Relaxed structures: Pm-3m TiRu(111) on Fm-3m Ag(111)

4 cells of TiRu(111) on 9 of Ag(111), with [1-10] along [10-1]; the film is strained by −0.1% and −0.1% in the plane and +0.2% along its normal. The learned potential PET-MAD placed the film on the substrate, for up to three pairs of terminations. DFT then relaxed up to 6 Å on each side of the interface, with the rest of the substrate held and the rest of the film rigid, and the same atoms of each slab alone.

The strained slab of Pm-3m TiRu(111) alone (28 Ru and 28 Ti atoms), relaxed in r2SCAN+rVV10:
56
Lattice="8.6606 0 0 -4.3303 7.5003 0 0 0 25.6" pbc="T T F"
Ru 0.392 2.039 7.25
Ru 4.723 2.039 7.25
Ru -1.773 5.789 7.25
Ru 2.558 5.789 7.25
Ti -1.757 3.279 7.924
Ti 2.574 3.279 7.924
Ti -3.922 7.029 7.924
Ti 0.408 7.029 7.924
Ru 2.565 0.784 8.795
Ru 6.895 0.784 8.795
Ru 0.399 4.535 8.795
Ru 4.73 4.535 8.795
Ti 0.404 2.032 9.614
Ti 4.734 2.032 9.614
Ti -1.761 5.782 9.614
Ti 2.569 5.782 9.614
Ru -1.757 3.28 10.537
Ru 2.573 3.28 10.537
Ru -3.922 7.03 10.537
Ru 0.408 7.03 10.537
Ti 2.573 0.779 11.41
Ti 6.903 0.779 11.41
Ti 0.408 4.53 11.41
Ti 4.738 4.53 11.41
Ru 0.413 2.026 12.3
Ru 4.744 2.026 12.3
Ru -1.752 5.777 12.3
Ru 2.579 5.777 12.3
Ti -1.752 3.276 13.186
Ti 2.578 3.276 13.186
Ti -3.917 7.027 13.186
Ti 0.413 7.027 13.186
Ru 2.579 0.776 14.069
Ru 6.909 0.776 14.069
Ru 0.414 4.526 14.069
Ru 4.744 4.526 14.069
Ti 0.413 2.027 14.978
Ti 4.743 2.027 14.978
Ti -1.752 5.777 14.978
Ti 2.578 5.777 14.978
Ru -1.753 3.276 15.834
Ru 2.577 3.276 15.834
Ru -3.918 7.026 15.834
Ru 0.412 7.026 15.834
Ti 2.579 0.777 16.79
Ti 6.909 0.777 16.79
Ti 0.414 4.527 16.79
Ti 4.744 4.527 16.79
Ru 0.413 2.025 17.484
Ru 4.743 2.025 17.484
Ru -1.752 5.775 17.484
Ru 2.578 5.775 17.484
Ti -1.752 3.275 18.337
Ti 2.579 3.275 18.337
Ti -3.917 7.025 18.337
Ti 0.413 7.025 18.337

The interface (45 Ag, 28 Ru and 28 Ti atoms), relaxed in r2SCAN+rVV10:
101
Lattice="8.6606 0 0 -4.3303 7.5003 0 0 0 35.84" pbc="T T F"
Ag 0.001 1.666 6.598
Ag 2.888 1.666 6.598
Ag 5.775 1.666 6.598
Ag -1.442 4.166 6.598
Ag 1.445 4.166 6.598
Ag 4.332 4.166 6.598
Ag -2.886 6.666 6.598
Ag 0.001 6.666 6.598
Ag 2.888 6.666 6.598
Ag 1.445 2.496 8.957
Ag 4.332 2.496 8.957
Ag 7.218 2.496 8.957
Ag 0.001 4.996 8.957
Ag 2.888 4.996 8.957
Ag 5.775 4.996 8.957
Ag -1.442 7.497 8.957
Ag 1.445 7.497 8.957
Ag 4.332 7.497 8.957
Ag 1.443 0.833 11.307
Ag 4.33 0.833 11.307
Ag 7.217 0.833 11.307
Ag 0 3.334 11.307
Ag 2.887 3.334 11.307
Ag 5.774 3.334 11.307
Ag -1.443 5.834 11.307
Ag 1.443 5.834 11.307
Ag 4.33 5.834 11.307
Ag -0.044 1.623 13.525
Ag 2.946 1.634 13.519
Ag 1.46 4.228 13.527
Ag 5.779 1.651 13.725
Ag -1.445 4.168 13.71
Ag 4.351 4.17 13.712
Ag -2.879 6.647 13.709
Ag 0.017 6.671 13.723
Ag 2.886 6.667 13.754
Ag 1.459 2.491 15.565
Ag 0.046 0.089 16.043
Ag 2.896 0.08 16.028
Ag -1.346 2.45 16.013
Ag 4.266 2.453 16.032
Ag 0.093 4.944 16.014
Ag 2.834 4.917 16.05
Ag -2.865 4.99 16.236
Ag 1.466 7.491 16.83
Ti 1.484 2.486 18.114
Ti 5.809 2.618 18.199
Ti -0.8 6.172 18.199
Ti 3.727 6.191 18.207
Ru -0.706 1.247 18.906
Ru 3.633 1.244 18.908
Ru 1.461 5 18.906
Ru -2.868 4.998 19.081
Ti 1.469 0.02 19.768
Ti -0.674 3.73 19.773
Ti 3.612 3.73 19.768
Ti 1.466 7.495 19.76
Ru 1.474 2.491 20.661
Ru 5.803 2.484 20.692
Ru -0.686 6.245 20.692
Ru 3.627 6.248 20.694
Ti -0.703 1.242 21.56
Ti 3.636 1.242 21.561
Ti -2.864 4.995 21.608
Ti 1.467 5 21.56
Ru 1.466 0.002 22.451
Ru -0.694 3.742 22.452
Ru 3.625 3.741 22.451
Ru 1.465 7.496 22.45
Ti 1.464 2.496 23.324
Ti 5.794 2.496 23.324
Ti -0.701 6.247 23.324
Ti 3.629 6.247 23.324
Ru -0.701 1.246 24.21
Ru 3.629 1.246 24.21
Ru -2.866 4.996 24.21
Ru 1.464 4.996 24.21
Ti -0.701 3.746 25.116
Ti 3.629 3.746 25.116
Ti -2.866 7.496 25.116
Ti 1.464 7.496 25.116
Ru 1.465 2.496 25.974
Ru 5.795 2.496 25.974
Ru -0.7 6.246 25.974
Ru 3.63 6.246 25.974
Ti -0.7 1.245 26.913
Ti 3.63 1.245 26.913
Ti -2.865 4.995 26.913
Ti 1.465 4.995 26.913
Ru -0.702 3.746 27.689
Ru 3.628 3.746 27.689
Ru -2.867 7.496 27.689
Ru 1.463 7.496 27.689
Ti 1.467 2.494 28.631
Ti 5.798 2.494 28.631
Ti -0.698 6.244 28.631
Ti 3.632 6.244 28.631
Ru -0.7 1.248 29.25
Ru 3.63 1.248 29.25
Ru -2.865 4.998 29.25
Ru 1.465 4.998 29.25

The strained slab of Pm-3m TiRu(111) alone (28 Ru and 28 Ti atoms), relaxed in r2SCAN+rVV10:
56
Lattice="8.6606 0 0 -4.3303 7.5003 0 0 0 25.6" pbc="T T F"
Ti 1.473 2.491 7.261
Ti 5.803 2.491 7.261
Ti -0.692 6.241 7.261
Ti 3.638 6.241 7.261
Ru -0.702 1.248 8.101
Ru 3.629 1.248 8.101
Ru -2.867 4.998 8.101
Ru 1.463 4.998 8.101
Ti -0.703 3.748 8.818
Ti 3.627 3.748 8.818
Ti -2.868 7.498 8.818
Ti 1.462 7.498 8.818
Ru 1.464 2.498 9.762
Ru 5.794 2.498 9.762
Ru -0.701 6.248 9.762
Ru 3.629 6.248 9.762
Ti -0.706 1.25 10.649
Ti 3.624 1.25 10.649
Ti -2.871 5 10.649
Ti 1.459 5 10.649
Ru 1.461 0 11.54
Ru 5.791 0 11.54
Ru -0.704 3.75 11.54
Ru 3.626 3.75 11.54
Ti 1.457 2.502 12.409
Ti 5.787 2.502 12.409
Ti -0.708 6.252 12.409
Ti 3.622 6.252 12.409
Ru -0.708 1.252 13.295
Ru 3.622 1.252 13.295
Ru -2.873 5.002 13.295
Ru 1.457 5.002 13.295
Ti 1.457 0.001 14.201
Ti 5.787 0.001 14.201
Ti -0.708 3.752 14.201
Ti 3.622 3.752 14.201
Ru 1.458 2.501 15.059
Ru 5.788 2.501 15.059
Ru -0.707 6.252 15.059
Ru 3.623 6.252 15.059
Ti -0.707 1.251 15.999
Ti 3.623 1.251 15.999
Ti -2.872 5.001 15.999
Ti 1.458 5.001 15.999
Ru 1.456 0.001 16.774
Ru 5.787 0.001 16.774
Ru -0.709 3.751 16.774
Ru 3.622 3.751 16.774
Ti 1.46 2.499 17.716
Ti 5.79 2.499 17.716
Ti -0.705 6.25 17.716
Ti 3.625 6.25 17.716
Ru -0.707 1.254 18.336
Ru 3.623 1.254 18.336
Ru -2.872 5.004 18.336
Ru 1.458 5.004 18.336
